Relaxed crystal structures

Hg3Te2S (P3m1), relaxed in r2SCAN+rVV10:
{"group": "P3m1", "cell": {"a": 4.471, "c": 10.962}, "sites": [["Hg", "1a", 0, 0, 0], ["Hg", "1b", "1/3", "2/3", 0.3559], ["Hg", "1c", "2/3", "1/3", 0.6479], ["Te", "1a", 0, 0, 0.7452], ["Te", "1b", "1/3", "2/3", 0.0979], ["S", "1c", "2/3", "1/3", 0.4159]]}

Zn3Te2S (P3m1), relaxed in r2SCAN+rVV10:
{"group": "P3m1", "cell": {"a": 4.147, "c": 10.135}, "sites": [["Zn", "1a", 0, 0, 0], ["Zn", "1b", "1/3", "2/3", 0.3557], ["Zn", "1c", "2/3", "1/3", 0.6451], ["Te", "1a", 0, 0, 0.7423], ["Te", "1b", "1/3", "2/3", 0.096], ["S", "1c", "2/3", "1/3", 0.4162]]}

Cd3Te2Se (P3m1), relaxed in r2SCAN+rVV10:
{"group": "P3m1", "cell": {"a": 4.517, "c": 11.042}, "sites": [["Cd", "1a", 0, 0, 0], ["Cd", "1b", "1/3", "2/3", 0.3478], ["Cd", "1c", "2/3", "1/3", 0.6537], ["Te", "1a", 0, 0, 0.7454], ["Te", "1b", "1/3", "2/3", 0.092], ["Se", "1c", "2/3", "1/3", 0.4145]]}

Cd3Se2S (P3m1), relaxed in r2SCAN+rVV10:
{"group": "P3m1", "cell": {"a": 4.252, "c": 10.433}, "sites": [["Cd", "1a", 0, 0, 0], ["Cd", "1b", "1/3", "2/3", 0.3428], ["Cd", "1c", "2/3", "1/3", 0.6577], ["Se", "1a", 0, 0, 0.7472], ["Se", "1b", "1/3", "2/3", 0.0893], ["S", "1c", "2/3", "1/3", 0.415]]}

Mg3Te2S (P3m1), relaxed in r2SCAN+rVV10:
{"group": "P3m1", "cell": {"a": 4.354, "c": 10.755}, "sites": [["Mg", "1a", 0, 0, 0], ["Mg", "1b", "1/3", "2/3", 0.3578], ["Mg", "1c", "2/3", "1/3", 0.641], ["Te", "1a", 0, 0, 0.7416], ["Te", "1b", "1/3", "2/3", 0.0994], ["S", "1c", "2/3", "1/3", 0.4147]]}
